Relaxed structures: C2/m CuAl(001) on I-43d Y2C3(110)

4 cells of CuAl(001) on 2 of Y2C3(110), with [010] along [001]; the film is strained by +1.2% and −2.6% in the plane and +1.0% along its normal. The learned potential PET-MAD placed the film on the substrate, for up to three pairs of terminations. DFT then relaxed up to 6 Å on each side of the interface, with the rest of the substrate held and the rest of the film rigid, and the same atoms of each slab alone.

The strained slab of C2/m CuAl(001) alone (60 Al and 60 Cu atoms), relaxed in r2SCAN+rVV10:
120
Lattice="4.7462 6.7121 0 -9.4923 6.7121 0 0 0 28.8" pbc="T T F"
Cu -2.039 3.185 6.703
Al 0.265 4.072 6.705
Al -5.667 5.751 6.706
Cu 0.335 6.541 6.703
Al 2.639 7.428 6.706
Cu -5.598 8.219 6.703
Al -3.294 9.107 6.705
Cu -3.225 11.575 6.703
Al -1.949 5.638 6.843
Al -7.882 7.316 6.844
Al 0.424 8.994 6.843
Al -5.509 10.672 6.843
Cu -0.298 1.954 7.841
Cu 2.075 5.309 7.841
Cu -3.858 6.988 7.841
Cu -1.485 10.343 7.841
Cu -3.799 4.43 7.887
Cu -1.426 7.785 7.887
Cu -7.359 9.464 7.888
Cu -4.986 12.819 7.887
Al -2.127 3.243 9.212
Al 0.247 6.599 9.211
Al -5.686 8.276 9.211
Al -3.313 11.634 9.212
Al 0.665 3.787 9.446
Al -5.266 5.464 9.447
Al 3.039 7.142 9.447
Al -2.895 8.821 9.446
Al -2.495 6.022 9.677
Al -8.428 7.7 9.678
Al -0.123 9.377 9.677
Al -6.056 11.055 9.677
Cu -0.827 4.843 10.944
Cu -6.759 6.521 10.944
Cu 1.547 8.199 10.944
Cu -4.386 9.877 10.945
Cu -0.726 2.254 10.965
Cu 1.647 5.61 10.966
Cu -4.285 7.288 10.966
Cu -1.912 10.644 10.965
Al -2.586 3.57 12.248
Al -0.213 6.926 12.248
Al -6.146 8.604 12.248
Al -3.773 11.96 12.248
Al 1.048 3.517 12.288
Al -4.885 5.195 12.288
Cu -2.547 6.06 12.268
Al 3.421 6.873 12.288
Cu -8.479 7.738 12.268
Al -2.511 8.551 12.288
Cu -0.174 9.416 12.268
Cu -6.106 11.094 12.268
Cu -0.693 2.241 13.61
Cu -0.812 4.825 13.559
Cu 1.68 5.598 13.61
Cu -6.744 6.503 13.559
Cu -4.253 7.276 13.61
Cu 1.562 8.181 13.559
Cu -4.371 9.859 13.559
Cu -1.88 10.632 13.61
Al -2.606 6.087 14.898
Al -8.539 7.765 14.898
Al -0.233 9.443 14.898
Al -6.166 11.121 14.898
Al -2.184 3.286 15.1
Al 0.189 6.642 15.1
Al -5.744 8.32 15.1
Al -3.371 11.676 15.1
Al 0.612 3.843 15.306
Al -5.321 5.521 15.306
Al 2.985 7.199 15.306
Al -2.947 8.877 15.306
Cu -3.673 4.329 16.591
Cu -1.181 5.1 16.644
Cu -7.113 6.778 16.644
Cu -1.3 7.685 16.591
Cu 1.193 8.456 16.644
Cu -7.232 9.363 16.591
Cu -4.74 10.134 16.644
Cu -4.859 12.719 16.591
Al 0.502 1.383 17.913
Al -1.774 2.997 17.948
Cu 0.555 3.867 17.918
Al 2.875 4.739 17.913
Cu -5.378 5.545 17.918
Al -3.057 6.417 17.913
Al 0.599 6.353 17.948
Cu 2.928 7.223 17.918
Al -5.333 8.031 17.948
Cu -3.005 8.901 17.918
Al -0.684 9.773 17.913
Al -2.96 11.387 17.948
Cu -3.659 4.329 19.204
Cu -1.184 5.096 19.175
Cu -7.117 6.774 19.175
Cu -1.286 7.685 19.204
Cu 1.189 8.452 19.175
Cu -7.218 9.363 19.204
Cu -4.744 10.13 19.175
Cu -4.845 12.719 19.204
Al 0.455 3.94 20.561
Al -5.478 5.618 20.561
Al 2.828 7.296 20.561
Al -3.105 8.974 20.561
Al -2.214 3.31 20.904
Al -2.487 6.018 20.893
Al 0.159 6.666 20.904
Al -8.42 7.696 20.893
Al -5.774 8.344 20.904
Al -0.114 9.374 20.893
Al -6.047 11.052 20.893
Al -3.4 11.7 20.904
Cu -0.545 2.128 22.073
Cu 1.939 2.89 22.096
Cu -3.994 4.568 22.096
Cu 1.828 5.484 22.073
Cu 4.312 6.246 22.096
Cu -4.105 7.162 22.073
Cu -1.621 7.924 22.096
Cu -1.732 10.518 22.073
